Relaxed structures from a DFT study of the aqueous equilibrium [CeF3(H2O)3] ⇌ [CeF3(OH)(H2O)2]⁻ + H⁺

They can include metastable forms and fragments. Learned potentials proposed many of the starting structures.

A dissolved species (1 Ce, 3 F, 6 H and 3 O atoms, doublet), relaxed in B3LYP-D4 in a continuum of water:
13
pbc="F F F"
Ce 1.161 -0.193 -0.551
F 2.576 1.479 -0.145
F 2.297 -1.946 0.229
F 1.36 -0.424 -2.76
O -1.108 -1.582 -0.572
O 0.314 0.037 1.967
O -0.693 1.691 -0.775
H -0.011 -0.776 2.384
H -1.645 -1.49 0.231
H -1.598 1.42 -0.552
H -0.385 0.693 2.118
H -0.544 2.506 -0.269
H -1.724 -1.417 -1.304

A dissolved species (1 Ce, 3 F, 4 H and 2 O atoms, doublet), relaxed in B3LYP-D4 in a continuum of water:
10
pbc="F F F"
Ce 0.64 -0.914 0.252
F 0.289 -2.709 -0.981
F 0.573 -1.712 2.323
F 2.828 -0.576 0.116
O 0.332 1.015 -1.518
O -1.635 0.296 0.752
H -1.713 1.248 0.582
H -0.361 1.677 -1.362
H 1.119 1.525 -1.769
H -2.071 0.151 1.606

A dissolved species (1 Ce, 3 F, 2 H and 1 O atoms, doublet), relaxed in B3LYP-D4 in a continuum of water:
7
pbc="F F F"
Ce 0.802 0.288 -0.06
F 1 1.266 -2.016
F 2.079 -1.479 -0.334
F 1.979 1.612 1.251
O -1.709 -0.349 0.166
H -1.959 -1.278 0.037
H -2.192 -0.061 0.957

A dissolved species (1 Ce, 3 F, 4 H and 2 O atoms, doublet), relaxed in B3LYP-D4 in a continuum of water:
10
pbc="F F F"
Ce -0.657 -0.698 -0.635
F -2.561 -1.416 0.259
F -1.393 0.248 -2.488
F 0.263 -2.623 -1.223
O -0.569 0.752 1.542
O 1.672 0.547 -0.796
H -1.096 0.481 2.31
H 0.302 0.99 1.898
H 2.378 0.213 -0.22
H 1.661 1.506 -0.648

A dissolved species (1 Ce, 3 F, 8 H and 4 O atoms, doublet), relaxed in B3LYP-D4 in a continuum of water:
16
pbc="F F F"
Ce 0.616 -0.039 0.81
F 1.98 -1.758 1.185
F 2.134 1.637 1.122
F -0.102 0.336 2.889
O -0.28 -1.064 -1.505
O 2.09 0.825 -1.403
O -1.165 1.71 -0.117
O -1.448 -1.711 1.182
H 0.406 -1.096 -2.19
H -0.662 -1.956 -1.49
H 1.584 1.347 -2.044
H 2.406 1.469 -0.737
H -1.874 1.336 -0.663
H -1.617 2.255 0.546
H -1.984 -1.489 1.96
H -2.085 -1.804 0.456

A dissolved species (1 Ce, 3 F, 4 H and 2 O atoms, doublet), relaxed in B3LYP-D4 in a continuum of water:
10
pbc="F F F"
Ce 0.98 0.005 0.573
F 1.761 -1.993 1.141
F 1.269 1.06 2.495
F 2.627 0.658 -0.75
O -1.101 -1.452 -0.111
O -0.878 1.612 -0.403
H -0.935 -2.401 -0.229
H -1.618 -1.187 -0.889
H -0.598 2.458 -0.787
H -1.506 1.239 -1.041

A dissolved species (1 Ce, 3 F, 8 H and 4 O atoms, doublet), relaxed in B3LYP-D4 in a continuum of water:
16
pbc="F F F"
Ce -0.596 0.902 -0.487
F -2.755 1.171 0.011
F -0.111 3.05 -0.094
F -0.393 1.369 -2.666
O -0.03 1.014 2.136
O -1.571 -1.341 -1.763
O -0.193 -1.629 0.631
O 2.054 0.486 -0.528
H 0.416 0.226 2.484
H 0.748 -1.843 0.735
H -1.17 -1.548 -2.621
H 2.359 -0.308 -0.995
H -0.587 -1.802 1.501
H 0.506 1.764 2.438
H -1.151 -1.95 -1.128
H 2.473 0.438 0.346

A dissolved species (1 Ce, 3 F, 6 H and 3 O atoms, doublet), relaxed in B3LYP-D4 in a continuum of water:
13
pbc="F F F"
Ce 0.152 1.15 0.543
F -1.667 2.413 0.794
F 0.964 1.213 2.618
F 1.487 2.577 -0.526
O -1.576 -0.836 0.898
O 1.764 -0.958 0.312
O -0.399 0.3 -1.919
H -2.441 -0.759 0.463
H 0.32 0.302 -2.57
H 1.563 -1.58 -0.405
H -0.791 -0.586 -1.979
H 1.884 -1.511 1.1
H -1.259 -1.725 0.671

A dissolved species (1 Ce, 3 F, 4 H and 2 O atoms, doublet), relaxed in B3LYP-D4 in a continuum of water:
10
pbc="F F F"
Ce -0.768 0.53 0.53
F -0.969 2.736 0.719
F -0.703 0.005 2.676
F -2.793 0.012 -0.191
O 1.406 0.987 -0.846
O 0.106 -1.862 -0.227
H 1.551 1.883 -1.189
H 1.581 0.395 -1.595
H 1.017 -2.081 0.026
H -0.429 -2.606 0.096

A dissolved species (1 Ce, 3 F, 8 H and 4 O atoms, doublet), relaxed in B3LYP-D4 in a continuum of water:
16
pbc="F F F"
Ce -0.093 0.276 -0.506
F 1.241 2.015 -0.954
F -2.121 0.996 0.155
F 0.184 -1.444 -1.938
O 2.219 -0.837 0.315
O -0.757 -1.711 1.182
O -1.033 1.17 -2.843
O 0.548 1.063 1.992
H 2.286 -1.804 0.281
H 2.394 -0.606 1.242
H -0.446 -2.594 0.925
H -1.706 -1.82 1.348
H -1.4 2.067 -2.814
H -1.74 0.625 -3.223
H 0.385 2.005 2.161
H 0.041 0.598 2.676

A dissolved species (1 Ce, 3 F, 6 H and 3 O atoms, doublet), relaxed in B3LYP-D4 in a continuum of water:
13
pbc="F F F"
Ce -0.362 -1.122 0.512
F 0.284 -1.439 2.619
F 0.39 -2.992 -0.44
F -2.528 -1.612 0.708
O 1.929 0.233 0.359
O -1.11 1.395 0.849
O -0.396 -0.145 -1.964
H -0.465 2.08 0.613
H 0.27 -0.471 -2.59
H 2.292 0.603 1.179
H -0.344 0.823 -2.023
H 1.993 0.95 -0.292
H -1.951 1.695 0.47

A dissolved species (1 Ce, 3 F, 8 H and 4 O atoms, doublet), relaxed in B3LYP-D4 in a continuum of water:
16
pbc="F F F"
Ce -0.649 0.253 0.036
F -1.025 1.64 1.741
F -0.613 -2.094 -0.013
F -2.121 0.808 -1.531
O 0.903 2.114 -0.999
O 1.004 -0.94 -1.784
O -2.699 -1.041 1.244
O 1.648 -0.149 1.315
H 0.593 -1.767 -1.461
H 1.834 1.851 -1.079
H 0.92 2.95 -0.506
H 0.746 -0.869 -2.716
H -2.732 -0.994 2.212
H -2.213 -1.864 1.037
H 2.36 -0.532 0.778
H 2.041 0.636 1.728

A dissolved species with 12 outer waters (1 Ce, 3 F, 32 H and 16 O atoms, doublet), relaxed in B3LYP-D4 in a continuum of water:
52
pbc="F F F"
Ce 1.236 0.129 0.807
F 2.052 -1.918 0.26
F 2.967 1.249 1.782
F 0.923 -0.688 2.972
O -0.129 -0.2 -1.413
O 2.817 0.779 -1.149
O 0.49 2.615 0.449
O -1.429 0.22 1.236
H 0.466 -0.115 -2.199
H -0.631 -1.044 -1.522
H 2.442 0.761 -2.059
H 3.27 1.637 -1.008
H -0.179 2.636 -0.269
H 0.03 2.94 1.262
H -1.495 0.552 2.167
H -1.844 0.893 0.674
O 1.251 -3.347 -1.833
H 1.607 -2.821 -1.074
H 0.282 -3.213 -1.768
O -0.327 2.183 -4.383
H -1.04 1.879 -4.963
H -0.742 2.27 -3.493
O 1.535 0.336 -3.507
H 0.902 0.905 -4.003
H 1.611 -0.543 -3.951
O -1.056 0.869 3.861
H -0.246 0.332 3.685
H -1.644 0.266 4.373
O -1.437 -2.605 -1.535
H -1.837 -2.617 -0.628
H -2.169 -2.724 -2.157
O -2.428 -1.198 5.09
H -1.901 -1.815 4.52
H -3.346 -1.312 4.804
O -2.287 -2.354 1.038
H -2.088 -1.386 1.104
H -3.241 -2.435 1.191
O -1.245 2.231 -1.733
H -2.202 2.287 -1.591
H -1.005 1.278 -1.599
O 1.877 -2.26 -4.262
H 1.657 -2.672 -3.385
H 1.255 -2.659 -4.89
O -0.811 -2.69 3.435
H -1.333 -2.709 2.605
H -0.128 -1.997 3.269
O -0.694 3.398 2.807
H -1.545 3.848 2.693
H -0.911 2.548 3.254
O 4.016 2.973 0.09
H 4.983 2.926 0.124
H 3.7 2.382 0.822

A dissolved species with 12 outer waters (1 Ce, 3 F, 32 H and 16 O atoms, doublet), relaxed in B3LYP-D4 in a continuum of water:
52
pbc="F F F"
Ce 0.501 0.804 0.901
F 2.055 -0.716 1.666
F 1.569 2.653 1.624
F -0.623 1.071 2.919
O 0.274 -0.287 -1.477
O 2.414 1.78 -0.8
O -1.175 2.292 -0.364
O -1.19 -1.223 0.999
H 1.077 -0.699 -1.882
H -0.408 -0.975 -1.512
H 1.835 2.286 -1.43
H 2.653 2.428 -0.113
H -1.935 1.85 -0.826
H -1.547 3.055 0.155
H -1.512 -1.367 1.917
H -1.957 -1.307 0.384
O 2.718 -2.706 -0.028
H 2.713 -2.313 -0.929
H 2.564 -1.945 0.577
O -1.394 -1.351 3.762
H -1.131 -0.414 3.614
H -0.544 -1.845 3.703
O 4.383 0.51 -2.185
H 4.63 1.041 -2.957
H 3.736 1.065 -1.681
O -1.248 -3.283 -2.14
H -0.668 -3.442 -1.349
H -0.659 -2.946 -2.832
O 2.536 -1.435 -2.5
H 2.54 -1.878 -3.361
H 3.265 -0.761 -2.524
O -2.029 4.379 1.125
H -1.888 4.085 2.062
H -2.977 4.563 1.054
O -3.014 -1.57 -1.009
H -3.851 -2.035 -0.861
H -2.432 -2.2 -1.511
O -3.197 1.072 -1.665
H -3.144 0.098 -1.503
H -3.094 1.176 -2.623
O 1.053 -2.645 3.255
H 1.454 -1.934 2.7
H 0.784 -3.319 2.61
O 0.602 3.14 -2.288
H 0.379 2.7 -3.122
H -0.115 2.88 -1.659
O -1.465 3.452 3.622
H -1.165 2.53 3.414
H -2.239 3.347 4.195
O 0.109 -3.572 0.207
H -0.307 -2.756 0.567
H 1.061 -3.329 0.098

A dissolved species with 12 outer waters (1 Ce, 3 F, 30 H and 15 O atoms, doublet), relaxed in B3LYP-D4 in a continuum of water:
49
pbc="F F F"
Ce 1.738 -0.082 -1.455
F 3.849 0.443 -0.849
F 1.978 -2.305 -1.719
F 2.044 0.575 -3.598
O -0.88 -0.052 -1.85
O 0.971 -0.695 0.985
O 0.901 2.232 -0.571
H 0.383 -1.504 1.04
H -1.265 0.416 -1.092
H -0.031 2.283 -0.26
H 0.446 0.033 1.353
H 1.454 2.644 0.145
H -1.145 0.497 -2.638
O -1.764 2.372 0.293
H -1.825 3.066 0.97
H -2.335 2.683 -0.429
O -2.527 -0.124 1.265
H -1.775 -0.626 0.912
H -2.344 0.803 0.991
O -2.433 -2.271 3.109
H -2.584 -1.377 2.742
H -2.021 -2.12 3.974
O 0.837 2.964 -3.33
H 0.848 2.919 -2.35
H 1.36 2.166 -3.579
O 4.301 1.286 1.616
H 3.921 0.543 2.138
H 4.212 0.975 0.68
O -4.358 -1.616 -0.179
H -3.82 -0.973 0.341
H -4.868 -1.075 -0.8
O 2.477 3.276 1.369
H 3.146 2.56 1.546
H 2.005 3.398 2.207
O -0.586 -2.864 1.083
H -1.224 -2.764 1.826
H -1.122 -2.824 0.249
O -1.457 1.582 -3.909
H -2.261 2.104 -3.762
H -0.703 2.203 -3.74
O 3.084 -0.945 2.768
H 2.302 -0.908 2.169
H 2.718 -0.869 3.662
O -1.962 -2.59 -1.267
H -1.572 -1.744 -1.58
H -2.864 -2.334 -0.97
O 1.827 -4.096 0.276
H 1.933 -3.465 -0.473
H 0.993 -3.803 0.692

A dissolved species with 12 outer waters (1 Ce, 3 F, 30 H and 15 O atoms, doublet), relaxed in B3LYP-D4 in a continuum of water:
49
pbc="F F F"
Ce 2.109 0.107 -0.917
F 3.805 1.609 -1.152
F 3.456 -1.381 0.156
F 2.071 -0.732 -3.021
O 0.219 -1.586 -0.512
O 1.2 1.046 1.39
O 0.596 1.98 -1.787
H 1.249 0.372 2.113
H -0.248 -1.512 0.355
H -0.367 1.776 -1.718
H 0.257 1.295 1.345
H 0.731 2.86 -1.347
H -0.497 -1.505 -1.192
O -1.706 1.418 1.159
H -1.909 1.326 0.19
H -2.565 1.519 1.597
O 3.112 3.105 0.967
H 3.508 2.637 0.194
H 2.469 2.447 1.305
O 1.071 4.332 -0.493
H 1.845 4.015 0.03
H 0.33 4.334 0.158
O -3.354 -3.362 -1.565
H -3.188 -3.349 -0.588
H -3.058 -4.237 -1.858
O -1.74 -1.322 -2.389
H -2.332 -2.093 -2.206
H -1.202 -1.516 -3.196
O -2.955 -3.211 1.149
H -2.295 -2.538 1.44
H -2.657 -4.044 1.543
O 0.058 -1.722 -4.395
H -0.058 -1.177 -5.188
H 0.842 -1.335 -3.924
O -1.161 -1.254 1.849
H -1.394 -0.317 1.663
H -0.407 -1.213 2.481
O 2.831 -2.807 2.242
H 3.131 -2.298 1.441
H 3.637 -2.999 2.744
O 1.177 -0.952 3.259
H 1.822 -1.662 2.989
H 1.309 -0.803 4.207
O -2.026 1.183 -1.509
H -2.745 1.65 -1.96
H -2.015 0.258 -1.876
O -1.014 4.147 1.31
H -1.223 3.185 1.298
H -0.715 4.327 2.214

A dissolved species with 12 outer waters (1 Ce, 3 F, 36 H and 18 O atoms, doublet), relaxed in B3LYP-D4 in a continuum of water:
58
pbc="F F F"
Ce -1.648 1.131 -1.503
F -2.895 -0.352 -0.166
F -2.122 -0.254 -3.254
F -2.045 2.872 -2.863
O 0.185 -0.459 -0.489
O -3.702 2.38 -0.426
O 0.818 1.61 2.015
O -1.211 -0.295 1.935
O 0.7 1.341 -2.894
O -0.391 2.991 -0.084
H -0.143 -0.535 0.434
H 1.1 -0.085 -0.391
H -3.399 3.256 -0.078
H -3.998 1.876 0.347
H 0.08 0.961 1.978
H 1.475 1.296 1.354
H -1.059 -1.149 2.387
H -1.959 -0.406 1.305
H 1.343 0.681 -2.593
H 0.434 1.05 -3.805
H 0.332 3.356 -0.655
H 0.049 2.61 0.712
O 1.43 3.808 -1.937
H 1.262 2.962 -2.415
H 2.356 3.755 -1.657
O -2.844 -3.005 -0.319
H -2.868 -3.263 0.631
H -2.91 -2.019 -0.301
O -0.247 -2.66 3.138
H 0.242 -3.227 2.477
H -0.163 -3.107 3.994
O -2.478 4.692 0.346
H -2.544 4.946 1.279
H -1.638 4.176 0.273
O -2.838 -3.568 2.414
H -2.868 -4.511 2.634
H -1.948 -3.268 2.707
O 1.862 -0.752 3.541
H 1.097 -1.353 3.404
H 1.555 0.115 3.214
O 3.741 -1.342 1.619
H 3.075 -1.208 2.341
H 3.562 -2.229 1.272
O 4.019 1.625 -2.048
H 3.383 1.876 -2.737
H 4.513 2.44 -1.866
O 2.577 0.608 0.078
H 3.127 0.992 -0.645
H 3.112 -0.09 0.526
O 0.962 -4.12 1.246
H 1.912 -3.938 1.181
H 0.573 -3.792 0.389
O -0.459 0.422 -5.172
H -0.05 -0.36 -5.572
H -1.147 0.072 -4.549
O -0.189 -3.164 -1.017
H -1.155 -3.179 -0.8
H 0.042 -2.211 -0.938

A dissolved species with 12 outer waters (1 Ce, 3 F, 36 H and 18 O atoms, doublet), relaxed in B3LYP-D4 in a continuum of water:
58
pbc="F F F"
Ce -0.214 -0.329 -0.626
F -1.298 -2.319 -0.941
F -0.323 0.051 -2.921
F -2.176 0.878 -0.658
O 2.181 -1.037 -1.437
O -0.852 0.051 1.907
O 1.12 -1.68 1.299
O 0.026 -4.105 0.557
O 2.157 0.946 -3.332
O 1.145 1.937 -0.835
H 2.858 -0.949 -0.724
H 2.444 -0.432 -2.165
H -0.77 1.002 2.202
H -0.069 -0.42 2.247
H 0.884 -2.618 1.108
H 2.094 -1.599 1.195
H -0.475 -4.238 1.399
H -0.562 -3.554 -0.008
H 2.506 1.05 -4.23
H 1.219 0.656 -3.422
H 0.579 2.691 -1.154
H 1.766 1.776 -1.571
O -2.118 3.351 0.357
H -2.225 2.43 0.02
H -1.553 3.76 -0.331
O -0.575 2.652 2.521
H -1.107 3.001 1.761
H 0.362 2.778 2.253
O -2.8 -1.883 2.552
H -3.216 -2.08 1.676
H -2.171 -1.152 2.366
O 4.2 1.168 2.224
H 4.147 0.987 3.174
H 3.436 1.768 2.033
O -3.799 -2.461 0.052
H -2.911 -2.456 -0.373
H -4.206 -1.611 -0.235
O 3.753 -1.064 0.775
H 4.521 -1.651 0.833
H 3.97 -0.257 1.316
O 2.078 2.783 1.572
H 1.816 2.497 0.66
H 2.383 3.698 1.476
O -4.683 0.058 -0.749
H -3.765 0.426 -0.709
H -5.168 0.515 -0.045
O -1.344 -4.162 2.936
H -1.89 -3.337 2.836
H -1.986 -4.875 3.069
O -0.435 3.905 -1.798
H -0.838 3.413 -2.563
H -0.001 4.686 -2.171
O -1.517 2.296 -3.679
H -1.26 2.467 -4.597
H -1.09 1.435 -3.443
O 2.124 -3.881 -1.435
H 1.495 -4.057 -0.71
H 2.132 -2.904 -1.513
